Relaxed structures from a DFT study of gaseous PMe; name: methylphosphorus

They can include metastable forms and fragments. An ion may have rearranged or come apart. Learned potentials proposed many of the starting structures.

The neutral form of PMe (1 C, 3 H and 1 P atoms, triplet), relaxed in ωB97X-D3(BJ):
5
pbc="F F F"
P 1.001 -1.352 -0.24
C -0.079 0.107 0.019
H 0.443 0.879 0.593
H -0.983 -0.173 0.568
H -0.382 0.54 -0.94

The cation of PMe (1 C, 3 H and 1 P atoms, charge +1, doublet), relaxed in ωB97X-D3(BJ):
5
pbc="F F F"
P 1.336 -0.327 -0.812
C -0.131 -0.074 0.071
H 0.004 1.052 0.079
H -1.07 -0.264 -0.459
H -0.139 -0.386 1.121

The anion of PMe (1 C, 3 H and 1 P atoms, charge -1, doublet), relaxed in ωB97X-D3(BJ):
5
pbc="F F F"
P 1.017 -1.41 -0.238
C -0.064 0.12 0.008
H 0.423 0.909 0.594
H -0.961 -0.18 0.569
H -0.415 0.562 -0.933
